Relaxed structures from a DFT study of the reaction Hf-N-H* + AlMe3 → Hf-N-AlMe2* + CH4 (next cycle's ligand exchange; following N-H* + HfCl4 → N-HfCl3* + HCl and then N-HfCl3* + NH3 → N-HfCl2(NH2)* + HCl and then N-HfCl2(NH2)* + NH3 → N-HfCl(NH2)2* + HCl and then N-HfCl(NH2)2* + NH3 → N-Hf(NH2)3* + HCl; the grafted Hf is bonded to one N and two NH2 of the surface) on β-Si3N4(0001) with 6.0 NH2 and 6.0 NH per nm²

They can include metastable forms and reference structures, such as a clean host or a free molecule. Learned potentials proposed many of the starting structures, and made any amorphous part.

A slab (AlC3H59HfN72Si45), relaxed in r2SCAN+rVV10 with the first 60 atoms held:
181
Lattice="13.1581 0 0 -6.5791 11.3953 0 0 0 27.5" pbc="T T F"
H 10.907 0.976 6
H 6.859 1.361 6
H 1.971 1.461 6
H 4.328 4.775 6
H 0.28 5.159 6
H 8.55 5.26 6
H -2.251 8.573 6
H 6.859 8.958 6
H 1.971 9.058 6
H 4.546 1.866 6.36
H -0.657 2.727 6.36
H 9.268 3.005 6.359
H -2.033 5.664 6.36
H 5.922 6.525 6.36
H 2.69 6.803 6.359
H 4.546 9.463 6.36
H -0.657 10.323 6.36
H -3.89 10.602 6.359
N 8.772 0 7.197
Si 10.487 0.212 7.197
Si 7.731 1.378 7.197
Si 1.52 2.207 7.197
N -0.203 2.392 7.197
N 4.609 2.426 7.197
N 8.752 2.779 7.197
N 2.193 3.798 7.197
Si 3.908 4.011 7.197
Si 1.152 5.177 7.197
Si 8.099 6.006 7.197
N -1.97 6.225 7.197
N 6.376 6.19 7.197
N 2.173 6.577 7.197
N -4.386 7.597 7.197
Si -2.672 7.809 7.197
Si 7.731 8.975 7.197
Si 1.52 9.804 7.197
N -0.203 9.989 7.197
N 4.609 10.023 7.197
N -4.406 10.375 7.197
N 4.386 0 8.649
N 10.985 1.02 8.649
N 1.97 1.372 8.649
N 6.782 1.406 8.649
Si 5.059 1.591 8.649
Si -1.152 2.42 8.649
Si 9.251 3.586 8.649
N -2.193 3.798 8.649
N 4.406 4.818 8.649
N 0.203 5.205 8.649
N 8.549 5.171 8.649
Si -1.52 5.39 8.649
Si 5.427 6.218 8.649
Si 2.672 7.384 8.649
N 4.386 7.597 8.649
N -2.173 8.617 8.649
N 1.97 8.969 8.649
N 6.782 9.003 8.649
Si 5.059 9.188 8.649
Si -1.152 10.017 8.649
Si -3.908 11.183 8.649
N 8.77 0.001 10.12
Si 10.489 0.205 10.099
Si 7.736 1.388 10.107
Si 1.51 2.206 10.104
N -0.217 2.388 10.098
N 4.615 2.412 10.103
N 8.765 2.789 10.092
N 2.189 3.797 10.117
Si 3.909 3.998 10.099
Si 1.16 5.187 10.102
Si 8.083 6.007 10.097
N -1.955 6.22 10.102
N 6.358 6.183 10.095
N 2.18 6.589 10.094
N 8.771 7.594 10.111
Si -2.67 7.803 10.094
Si 7.734 8.98 10.093
Si 1.502 9.807 10.09
N -0.223 9.983 10.116
N 4.611 10.013 10.091
N -4.4 10.383 10.098
Si 9.267 3.611 11.539
N 4.384 4.811 11.549
N 8.536 5.172 11.544
N 1.987 8.982 11.532
N 6.773 8.969 11.527
Si 5.065 9.175 11.539
N 10.984 1.009 11.554
N 1.973 1.385 11.56
N 6.8 1.403 11.57
Si 5.077 1.576 11.562
Si -1.158 2.409 11.561
N 0.227 5.229 11.563
Si -1.488 5.405 11.57
Si 5.408 6.196 11.552
Si 2.669 7.397 11.553
N -2.211 8.622 11.55
Si -1.149 9.999 11.616
Si -3.906 11.194 11.556
N -2.189 11.388 11.64
N -2.174 3.814 11.652
N 4.383 7.59 11.654
N 4.59 2.461 12.939
N 8.778 2.746 12.916
N 6.398 6.169 12.944
Si 1.493 9.84 12.946
N 4.568 10.063 12.918
N -4.467 10.337 12.934
Si 10.461 0.233 13.015
Si 7.738 1.4 13.033
Si 1.546 2.222 13.02
N -0.156 2.401 12.952
Si 3.912 4.018 13.021
Si 1.154 5.163 13.028
Si 8.095 5.983 13.006
N -1.985 6.289 12.963
N 2.177 6.544 12.961
Si -2.742 7.808 12.964
Si 7.685 8.955 12.996
N -0.195 9.925 13.027
N 8.755 0.004 13.141
N 2.209 3.804 13.134
N 8.721 7.581 13.108
H 9.52 2.714 13.612
H -0.495 3.086 13.628
H 2.97 6.427 13.596
H 6.058 6.837 13.635
H -2.326 5.653 13.682
H 4.392 9.437 13.694
H -4.517 10.994 13.72
H 4.896 2.006 13.793
H -2.98 9.622 14.153
H 1.799 7.976 14.341
N 10.862 1.1 14.442
N 4.32 4.899 14.447
N 8.688 5.206 14.43
N -2.412 8.801 14.396
N 6.707 8.891 14.42
N 1.944 1.336 14.462
N 6.866 1.538 14.512
N 0.185 5.064 14.45
N 1.763 8.989 14.47
H 11.809 1.374 14.643
H 8.441 4.24 14.587
H 5.289 5.112 14.629
H 6.168 9.72 14.629
H 6.719 2.484 14.839
H -0.257 5.922 14.764
H 1.152 1.044 15.021
H 2.618 1.751 15.092
H 2.512 9.292 15.076
H -2.544 11.334 15.068
H 0.696 4.663 15.227
H -2.906 8.405 15.193
H 7.23 8.628 15.248
Hf -0.414 9.57 15.162
H 7.224 0.941 15.265
H 10.311 0.928 15.269
H 3.835 4.61 15.286
H 8.598 5.748 15.279
H 5.301 0.606 15.767
N -1.847 11.158 15.793
H -1.361 7.121 16.194
N -0.604 7.791 16.186
H -4.786 10.075 16.166
N 0.752 10.663 16.518
H 1.719 10.475 16.751
H 3.639 2.394 17.039
H -0.008 7.584 16.978
H -3.946 8.818 17.094
C -4.31 9.855 17.129
H 1.989 1.822 17.292
H 0.33 11.077 17.342
Al -2.866 11.19 17.485
C 3.028 1.681 17.614
H -5.106 9.874 17.882
H 3.07 2.033 18.651
H -1.118 9.78 18.834
C -1.638 10.733 18.971
H 5.706 0.099 19.172
H -2.21 10.644 19.902

A slab (AlC3H59HfN72Si45), relaxed in r2SCAN+rVV10 with the first 60 atoms held:
181
Lattice="13.1581 0 0 -6.5791 11.3953 0 0 0 27.5" pbc="T T F"
H 10.907 0.976 6
H 6.859 1.361 6
H 1.971 1.461 6
H 4.328 4.775 6
H 0.28 5.159 6
H 8.55 5.26 6
H -2.251 8.573 6
H 6.859 8.958 6
H 1.971 9.058 6
H 4.546 1.866 6.36
H -0.657 2.727 6.36
H 9.268 3.005 6.359
H -2.033 5.664 6.36
H 5.922 6.525 6.36
H 2.69 6.803 6.359
H 4.546 9.463 6.36
H -0.657 10.323 6.36
H -3.89 10.602 6.359
N 8.772 0 7.197
Si 10.487 0.212 7.197
Si 7.731 1.378 7.197
Si 1.52 2.207 7.197
N -0.203 2.392 7.197
N 4.609 2.426 7.197
N 8.752 2.779 7.197
N 2.193 3.798 7.197
Si 3.908 4.011 7.197
Si 1.152 5.177 7.197
Si 8.099 6.006 7.197
N -1.97 6.225 7.197
N 6.376 6.19 7.197
N 2.173 6.577 7.197
N -4.386 7.597 7.197
Si -2.672 7.809 7.197
Si 7.731 8.975 7.197
Si 1.52 9.804 7.197
N -0.203 9.989 7.197
N 4.609 10.023 7.197
N -4.406 10.375 7.197
N 4.386 0 8.649
N 10.985 1.02 8.649
N 1.97 1.372 8.649
N 6.782 1.406 8.649
Si 5.059 1.591 8.649
Si -1.152 2.42 8.649
Si 9.251 3.586 8.649
N -2.193 3.798 8.649
N 4.406 4.818 8.649
N 0.203 5.205 8.649
N 8.549 5.171 8.649
Si -1.52 5.39 8.649
Si 5.427 6.218 8.649
Si 2.672 7.384 8.649
N 4.386 7.597 8.649
N -2.173 8.617 8.649
N 1.97 8.969 8.649
N 6.782 9.003 8.649
Si 5.059 9.188 8.649
Si -1.152 10.017 8.649
Si -3.908 11.183 8.649
N 8.775 0.004 10.117
Si 10.495 0.205 10.101
Si 7.739 1.39 10.098
Si 1.509 2.21 10.107
N -0.218 2.401 10.101
N 4.614 2.414 10.097
N 8.762 2.793 10.1
N 2.189 3.801 10.128
Si 3.91 4 10.103
Si 1.153 5.189 10.106
Si 8.085 6.004 10.1
N -1.96 6.217 10.104
N 6.359 6.179 10.096
N 2.183 6.584 10.095
N 8.774 7.591 10.113
Si -2.669 7.804 10.093
Si 7.734 8.974 10.094
Si 1.51 9.809 10.086
N -0.215 9.992 10.099
N 4.614 10.011 10.093
N -4.405 10.382 10.095
N 6.789 1.4 11.55
N -2.199 8.636 11.536
N 6.775 8.947 11.528
N 2.003 8.977 11.519
Si 5.07 9.164 11.538
N 4.38 -0.001 11.637
N 10.996 1.014 11.551
N 1.97 1.389 11.567
Si 5.069 1.577 11.553
Si -1.16 2.422 11.568
Si 9.242 3.603 11.566
N 4.409 4.79 11.561
N 0.214 5.237 11.568
N 8.532 5.176 11.555
Si -1.505 5.412 11.582
Si 5.419 6.192 11.56
Si 2.671 7.391 11.554
Si -1.141 10.018 11.587
Si -3.918 11.193 11.554
N -2.194 3.819 11.68
N 4.385 7.578 11.655
N 4.579 2.444 12.95
N 8.726 2.727 12.946
Si 1.521 9.828 12.934
N 4.6 10.06 12.918
N -4.488 10.353 12.93
Si 10.493 0.227 13.01
Si 7.728 1.338 13.001
Si 1.534 2.224 13.024
N -0.162 2.426 12.959
Si 3.904 4.017 13.03
Si 1.147 5.171 13.03
Si 8.109 6.003 13.018
N 6.413 6.184 12.952
N -1.998 6.308 12.985
N 2.163 6.554 12.964
Si -2.716 7.862 12.975
Si 7.689 8.956 13
N -0.158 9.973 12.963
N 2.201 3.812 13.15
N 8.748 7.6 13.124
N 2.216 11.389 13.105
H 9.479 2.683 13.632
H -0.483 3.141 13.613
H -2.495 5.678 13.622
H 2.941 6.468 13.62
H 4.375 1.809 13.715
H 6.053 6.828 13.653
H 4.464 9.447 13.711
H -4.711 11.034 13.672
H -3.005 9.718 14.084
N -2.369 8.943 14.338
N 10.881 1.097 14.439
N 1.872 1.292 14.448
N 4.323 4.91 14.446
N 0.152 5.043 14.425
N 8.721 5.204 14.415
N 6.736 8.922 14.443
N 6.79 1.179 14.457
H 1.707 8.088 14.514
N 1.759 9.102 14.507
H 11.832 1.368 14.629
H 6.109 1.905 14.635
H 8.437 4.254 14.596
H 5.3 5.082 14.631
H -0.65 5.633 14.563
H 6.237 9.773 14.668
H 2.809 1.093 14.797
H 2.539 9.415 15.07
Hf -0.521 10.114 15.068
H 1.269 1.51 15.231
H -2.793 8.54 15.177
H 10.353 0.89 15.274
H 7.365 1.037 15.293
H 3.836 4.618 15.283
H 0.56 4.739 15.295
H 8.784 5.744 15.267
H 7.266 8.62 15.254
H -0.486 7.424 15.474
N -2.102 11.326 15.755
H -4.232 7.593 16.162
N -0.566 8.167 16.169
H -2.924 10.884 16.155
H 4.715 0.695 16.38
H -2.051 5.131 16.428
H 0.309 8.134 16.687
N 0.723 10.797 16.655
C -3.773 8.062 17.043
H -3.988 9.136 16.984
H 1.579 10.346 16.955
C -1.741 5.542 17.399
Al -1.88 7.529 17.511
H 0.285 11.142 17.503
H -0.723 5.176 17.586
H -4.354 7.696 17.9
H -2.379 5.056 18.146
H -1.34 9.483 19.125
C -1.289 8.389 19.189
H -0.254 8.142 19.454
H -1.904 8.099 20.047

A slab (AlC3H59HfN72Si45), relaxed in r2SCAN+rVV10 with the first 60 atoms held:
181
Lattice="13.1581 0 0 -6.5791 11.3953 0 0 0 27.5" pbc="T T F"
H 10.907 0.976 6
H 6.859 1.361 6
H 1.971 1.461 6
H 4.328 4.775 6
H 0.28 5.159 6
H 8.55 5.26 6
H -2.251 8.573 6
H 6.859 8.958 6
H 1.971 9.058 6
H 4.546 1.866 6.36
H -0.657 2.727 6.36
H 9.268 3.005 6.359
H -2.033 5.664 6.36
H 5.922 6.525 6.36
H 2.69 6.803 6.359
H 4.546 9.463 6.36
H -0.657 10.323 6.36
H -3.89 10.602 6.359
N 8.772 0 7.197
Si 10.487 0.212 7.197
Si 7.731 1.378 7.197
Si 1.52 2.207 7.197
N -0.203 2.392 7.197
N 4.609 2.426 7.197
N 8.752 2.779 7.197
N 2.193 3.798 7.197
Si 3.908 4.011 7.197
Si 1.152 5.177 7.197
Si 8.099 6.006 7.197
N -1.97 6.225 7.197
N 6.376 6.19 7.197
N 2.173 6.577 7.197
N -4.386 7.597 7.197
Si -2.672 7.809 7.197
Si 7.731 8.975 7.197
Si 1.52 9.804 7.197
N -0.203 9.989 7.197
N 4.609 10.023 7.197
N -4.406 10.375 7.197
N 4.386 0 8.649
N 10.985 1.02 8.649
N 1.97 1.372 8.649
N 6.782 1.406 8.649
Si 5.059 1.591 8.649
Si -1.152 2.42 8.649
Si 9.251 3.586 8.649
N -2.193 3.798 8.649
N 4.406 4.818 8.649
N 0.203 5.205 8.649
N 8.549 5.171 8.649
Si -1.52 5.39 8.649
Si 5.427 6.218 8.649
Si 2.672 7.384 8.649
N 4.386 7.597 8.649
N -2.173 8.617 8.649
N 1.97 8.969 8.649
N 6.782 9.003 8.649
Si 5.059 9.188 8.649
Si -1.152 10.017 8.649
Si -3.908 11.183 8.649
N 8.776 0.005 10.112
Si 10.496 0.205 10.1
Si 7.739 1.388 10.096
Si 1.509 2.212 10.106
N -0.218 2.406 10.098
N 4.615 2.414 10.098
N 8.758 2.795 10.102
N 2.19 3.802 10.126
Si 3.91 4 10.104
Si 1.154 5.19 10.105
Si 8.084 6.003 10.101
N -1.958 6.218 10.105
N 6.359 6.177 10.096
N 2.181 6.587 10.096
N 8.775 7.59 10.114
Si -2.668 7.803 10.093
Si 7.736 8.973 10.092
Si 1.511 9.81 10.09
N -0.215 9.99 10.1
N 4.615 10.011 10.092
N -4.404 10.382 10.096
N 11.005 1.015 11.544
N 6.786 1.396 11.548
N -2.203 8.637 11.538
N 6.779 8.942 11.524
N 2.003 8.982 11.528
Si 5.072 9.159 11.533
N 1.966 1.389 11.567
Si 5.065 1.578 11.555
Si -1.163 2.428 11.562
Si 9.236 3.603 11.57
N 4.412 4.787 11.564
N 0.215 5.235 11.566
N 8.53 5.177 11.559
Si -1.503 5.412 11.582
Si 5.417 6.191 11.559
Si 2.669 7.397 11.556
N 4.385 7.577 11.649
Si -1.14 10.016 11.589
Si -3.918 11.195 11.555
N -2.2 11.394 11.636
N -2.201 3.821 11.679
N -0.164 2.454 12.95
N 6.412 6.188 12.949
Si 1.519 9.832 12.949
N 4.617 10.057 12.911
N -4.49 10.355 12.935
Si 10.513 0.222 13.005
Si 7.738 1.317 12.984
Si 1.526 2.233 13.02
N 4.579 2.441 12.959
N 8.712 2.728 12.957
Si 3.905 4.02 13.036
Si 1.153 5.182 13.028
Si 8.107 6.004 13.019
N -1.99 6.312 12.98
N 2.156 6.569 12.963
Si -2.714 7.857 12.974
Si 7.69 8.958 12.994
N -0.162 9.977 12.967
N 2.2 3.816 13.147
N 8.749 7.602 13.133
N 2.238 11.39 13.076
H 9.472 2.688 13.636
H -0.491 3.166 13.604
H 4.323 1.8 13.706
H -2.424 5.678 13.653
H 2.908 6.522 13.65
H 6.035 6.811 13.658
H 4.522 9.459 13.721
H -4.734 11.043 13.666
H -3.036 9.702 14.104
N -2.372 8.944 14.343
N 10.936 1.056 14.43
N 1.848 1.296 14.442
N 0.162 5.077 14.44
N 8.702 5.212 14.431
N 6.737 8.929 14.443
N 6.827 1.102 14.475
N 4.325 4.914 14.454
H 11.867 1.402 14.584
H 6.054 1.751 14.581
H 8.395 4.269 14.615
H 5.31 5.049 14.632
H -0.443 5.864 14.623
N 1.774 9.22 14.568
H 1.602 8.237 14.745
H 6.275 9.792 14.699
H 2.792 1.076 14.768
H 2.604 9.523 15.06
Hf -0.558 10.168 15.072
H 10.351 1.076 15.25
H 7.459 1.308 15.249
H 1.285 1.573 15.237
H -2.746 8.535 15.197
H 7.245 8.568 15.24
H 3.871 4.567 15.29
H 0.672 4.823 15.275
H 8.682 5.763 15.279
N 4.395 0.015 15.597
H -1.066 7.557 16.045
H -2.997 10.974 16.023
H 8.955 2.445 16.073
H 4.638 0.793 16.206
N -0.585 8.424 16.244
H 5.525 2.816 16.399
H 0.054 8.235 17.007
N 0.456 10.932 16.982
C 8.929 2.072 17.105
H 1.385 10.517 17.055
H 9.774 1.381 17.224
C 5.68 2.519 17.444
H 9.182 2.943 17.723
H -0.087 10.399 17.662
Al 7.225 1.307 17.844
H 4.713 2.173 17.83
H 5.888 3.453 17.985
C 7.378 0.908 19.777
H 8.23 0.259 20.012
H 6.487 0.409 20.176
H 7.51 1.816 20.375

A slab (AlC3H59HfN72Si45), relaxed in r2SCAN+rVV10 with the first 60 atoms held:
181
Lattice="13.1581 0 0 -6.5791 11.3953 0 0 0 27.5" pbc="T T F"
H 10.907 0.976 6
H 6.859 1.361 6
H 1.971 1.461 6
H 4.328 4.775 6
H 0.28 5.159 6
H 8.55 5.26 6
H -2.251 8.573 6
H 6.859 8.958 6
H 1.971 9.058 6
H 4.546 1.866 6.36
H -0.657 2.727 6.36
H 9.268 3.005 6.359
H -2.033 5.664 6.36
H 5.922 6.525 6.36
H 2.69 6.803 6.359
H 4.546 9.463 6.36
H -0.657 10.323 6.36
H -3.89 10.602 6.359
N 8.772 0 7.197
Si 10.487 0.212 7.197
Si 7.731 1.378 7.197
Si 1.52 2.207 7.197
N -0.203 2.392 7.197
N 4.609 2.426 7.197
N 8.752 2.779 7.197
N 2.193 3.798 7.197
Si 3.908 4.011 7.197
Si 1.152 5.177 7.197
Si 8.099 6.006 7.197
N -1.97 6.225 7.197
N 6.376 6.19 7.197
N 2.173 6.577 7.197
N -4.386 7.597 7.197
Si -2.672 7.809 7.197
Si 7.731 8.975 7.197
Si 1.52 9.804 7.197
N -0.203 9.989 7.197
N 4.609 10.023 7.197
N -4.406 10.375 7.197
N 4.386 0 8.649
N 10.985 1.02 8.649
N 1.97 1.372 8.649
N 6.782 1.406 8.649
Si 5.059 1.591 8.649
Si -1.152 2.42 8.649
Si 9.251 3.586 8.649
N -2.193 3.798 8.649
N 4.406 4.818 8.649
N 0.203 5.205 8.649
N 8.549 5.171 8.649
Si -1.52 5.39 8.649
Si 5.427 6.218 8.649
Si 2.672 7.384 8.649
N 4.386 7.597 8.649
N -2.173 8.617 8.649
N 1.97 8.969 8.649
N 6.782 9.003 8.649
Si 5.059 9.188 8.649
Si -1.152 10.017 8.649
Si -3.908 11.183 8.649
N 8.776 0.005 10.114
Si 10.497 0.204 10.098
Si 7.738 1.388 10.099
Si 1.51 2.212 10.105
N -0.216 2.408 10.096
N 4.617 2.414 10.099
N 8.758 2.795 10.103
N 2.192 3.802 10.127
Si 3.912 4 10.104
Si 1.155 5.189 10.105
Si 8.084 6.002 10.102
N -1.958 6.219 10.104
N 6.359 6.177 10.096
N 2.183 6.586 10.095
N 8.773 7.59 10.114
Si -2.67 7.803 10.092
Si 7.734 8.974 10.094
Si 1.511 9.81 10.089
N -0.215 9.992 10.098
N 4.615 10.01 10.093
N -4.406 10.383 10.096
N 11.009 1.015 11.539
N -2.205 8.64 11.535
N 6.777 8.946 11.527
N 2.002 8.981 11.525
Si 5.071 9.163 11.54
N 4.376 0.001 11.634
N 1.967 1.391 11.566
N 6.787 1.394 11.556
Si 5.067 1.578 11.556
Si -1.162 2.431 11.559
Si 9.236 3.601 11.574
N 4.415 4.787 11.564
N 0.216 5.235 11.565
N 8.53 5.175 11.56
Si -1.503 5.413 11.581
Si 5.419 6.192 11.561
Si 2.67 7.397 11.553
Si -1.144 10.02 11.583
Si -3.921 11.195 11.554
N -2.201 3.821 11.678
N 4.386 7.578 11.652
N -0.158 2.463 12.942
Si 1.519 9.829 12.947
N 4.608 10.056 12.922
N -4.493 10.356 12.935
Si 10.512 0.23 13
Si 7.739 1.317 12.996
Si 1.529 2.236 13.017
N 4.585 2.442 12.962
N 8.716 2.725 12.961
Si 3.908 4.021 13.035
Si 1.154 5.182 13.026
Si 8.11 6.004 13.02
N 6.413 6.187 12.952
N -1.986 6.317 12.978
N 2.158 6.567 12.96
Si -2.715 7.858 12.971
Si 7.686 8.957 12.999
N -0.164 9.982 12.957
N 2.205 3.817 13.15
N 8.749 7.603 13.131
N 2.237 11.386 13.086
H 9.491 2.654 13.626
H -0.493 3.168 13.6
H 2.91 6.524 13.646
H 6.051 6.836 13.648
H 4.326 1.797 13.705
H -2.417 5.683 13.654
H 4.414 9.443 13.704
H -4.742 11.045 13.663
H -3.028 9.717 14.087
N -2.377 8.951 14.341
N 10.926 1.152 14.381
N 1.847 1.297 14.44
N 0.166 5.083 14.44
N 8.715 5.216 14.429
N 6.735 8.899 14.44
N 6.84 1.101 14.504
H 11.894 1.405 14.502
N 4.325 4.917 14.45
N 1.738 9.181 14.548
H 6.076 1.761 14.611
H 8.45 4.259 14.607
H 5.302 5.084 14.639
H -0.422 5.882 14.633
H 1.584 8.189 14.684
H 6.186 9.705 14.702
H 2.785 1.068 14.772
H 2.491 9.509 15.14
Hf -0.528 10.106 15.062
H 1.258 1.531 15.228
H -2.779 8.548 15.185
H 7.224 8.538 15.247
H 10.487 0.903 15.257
H 7.494 1.282 15.267
H 3.832 4.631 15.285
H 0.673 4.812 15.272
H 8.698 5.759 15.281
N 4.438 0.008 15.615
H 4.117 10.268 15.863
H 9.063 2.292 15.971
H -1.144 7.52 16.038
H -2.949 10.975 16.062
H 4.647 0.825 16.181
N -0.582 8.344 16.202
H 0.109 8.086 16.897
C 3.791 10.234 16.909
C 8.996 1.981 17.019
N 0.569 10.821 16.952
H 3.569 9.185 17.143
H 6.544 0.185 17.267
H 8.134 2.51 17.45
H 9.876 2.425 17.501
H 4.687 10.478 17.495
Al 8.905 0.047 17.57
H 0.317 10.078 17.602
C 2.239 11.314 19.546
H 2.122 10.282 19.897
H 9.728 0.3 20.025
H 7.986 0.489 19.975

A slab (H50HfN72Si45), relaxed in r2SCAN+rVV10 with the first 60 atoms held:
168
Lattice="13.1581 0 0 -6.5791 11.3953 0 0 0 27.5" pbc="T T F"
H 10.907 0.976 6
H 6.859 1.361 6
H 1.971 1.461 6
H 4.328 4.775 6
H 0.28 5.159 6
H 8.55 5.26 6
H -2.251 8.573 6
H 6.859 8.958 6
H 1.971 9.058 6
H 4.546 1.866 6.36
H -0.657 2.727 6.36
H 9.268 3.005 6.359
H -2.033 5.664 6.36
H 5.922 6.525 6.36
H 2.69 6.803 6.359
H 4.546 9.463 6.36
H -0.657 10.323 6.36
H -3.89 10.602 6.359
N 8.772 0 7.197
Si 10.487 0.212 7.197
Si 7.731 1.378 7.197
Si 1.52 2.207 7.197
N -0.203 2.392 7.197
N 4.609 2.426 7.197
N 8.752 2.779 7.197
N 2.193 3.798 7.197
Si 3.908 4.011 7.197
Si 1.152 5.177 7.197
Si 8.099 6.006 7.197
N -1.97 6.225 7.197
N 6.376 6.19 7.197
N 2.173 6.577 7.197
N -4.386 7.597 7.197
Si -2.672 7.809 7.197
Si 7.731 8.975 7.197
Si 1.52 9.804 7.197
N -0.203 9.989 7.197
N 4.609 10.023 7.197
N -4.406 10.375 7.197
N 4.386 0 8.649
N 10.985 1.02 8.649
N 1.97 1.372 8.649
N 6.782 1.406 8.649
Si 5.059 1.591 8.649
Si -1.152 2.42 8.649
Si 9.251 3.586 8.649
N -2.193 3.798 8.649
N 4.406 4.818 8.649
N 0.203 5.205 8.649
N 8.549 5.171 8.649
Si -1.52 5.39 8.649
Si 5.427 6.218 8.649
Si 2.672 7.384 8.649
N 4.386 7.597 8.649
N -2.173 8.617 8.649
N 1.97 8.969 8.649
N 6.782 9.003 8.649
Si 5.059 9.188 8.649
Si -1.152 10.017 8.649
Si -3.908 11.183 8.649
N 8.772 0.002 10.118
Si 10.493 0.199 10.098
Si 7.737 1.387 10.093
Si 1.504 2.208 10.1
N -0.22 2.4 10.093
N 4.611 2.409 10.095
N 8.755 2.793 10.098
N 2.192 3.796 10.132
Si 3.912 3.998 10.102
Si 1.156 5.186 10.103
Si 8.087 6.006 10.103
N -1.959 6.217 10.098
N 6.361 6.186 10.096
N 2.186 6.58 10.089
N -4.381 7.596 10.129
Si -2.659 7.807 10.105
Si 7.74 8.982 10.099
Si 1.502 9.806 10.093
N -0.222 9.994 10.114
N 4.62 10.011 10.093
N -4.399 10.387 10.095
N 10.995 1.008 11.546
N 6.782 1.406 11.543
Si -1.175 2.421 11.547
Si 2.675 7.393 11.546
N 1.987 8.97 11.52
N 6.794 9.008 11.549
N 1.947 1.374 11.556
Si 5.061 1.576 11.55
Si 9.233 3.599 11.565
N 4.415 4.788 11.561
N 0.213 5.211 11.558
N 8.525 5.172 11.56
Si -1.506 5.396 11.564
Si 5.418 6.198 11.559
N 4.392 7.588 11.646
N -2.172 8.618 11.56
Si 5.076 9.177 11.552
Si -1.123 10.006 11.629
Si -3.909 11.194 11.552
N 10.951 3.809 11.657
N -2.194 11.388 11.668
N -0.181 2.433 12.932
N 4.535 2.43 12.946
N 8.73 2.711 12.949
N 6.417 6.202 12.946
N -1.999 6.279 12.949
N 2.169 6.522 12.925
N 4.595 10.047 12.94
N -4.428 10.322 12.932
Si 10.498 0.219 13.004
Si 7.74 1.312 12.974
Si 1.507 2.214 13.005
Si 3.888 4.022 13.024
Si 1.141 5.165 13.024
Si 8.111 6.003 13.022
Si -2.703 7.833 12.996
Si 7.705 8.954 13.017
Si 1.545 9.785 12.977
N -0.142 10.002 13.023
N 2.22 11.375 13.116
N 2.185 3.79 13.181
N 8.756 7.597 13.159
H 4.059 1.797 13.589
H 9.501 2.644 13.615
H -0.517 3.111 13.615
H 2.894 6.528 13.64
H 6.069 6.872 13.63
H 4.14 9.421 13.608
H -2.383 5.647 13.651
H -3.767 10.429 13.69
H 5.89 1.833 14.254
N 10.888 1.12 14.429
N 6.703 1.231 14.397
N 1.98 1.358 14.441
N 4.334 4.91 14.434
N 0.162 5.095 14.447
N 8.692 5.185 14.426
N 6.731 8.883 14.437
N 2.152 8.997 14.392
N -2.226 8.689 14.455
H 1.484 0.488 14.591
H 11.858 1.348 14.587
H 8.398 4.231 14.572
H 5.315 5.109 14.569
H 1.769 8.09 14.617
H 6.038 9.599 14.591
H -0.407 5.904 14.655
H -1.511 8.134 14.955
H -3.003 8.781 15.102
Hf -0.545 10.388 15.122
H 7.177 1.583 15.222
H 2.152 9.603 15.212
H 10.458 0.746 15.266
H 1.916 1.937 15.27
H 3.899 4.592 15.288
H 0.689 4.833 15.27
H 8.669 5.721 15.281
H 7.199 8.61 15.289
H 3.523 0.18 15.397
N -2.216 11.279 15.882
N -0.279 8.587 16.281
H 8.101 0.471 16.496
N 0.953 11.03 16.469
H 4.495 0.515 16.664
H 0.606 8.403 16.737
H -0.994 8.347 16.962
H 1.128 10.519 17.324
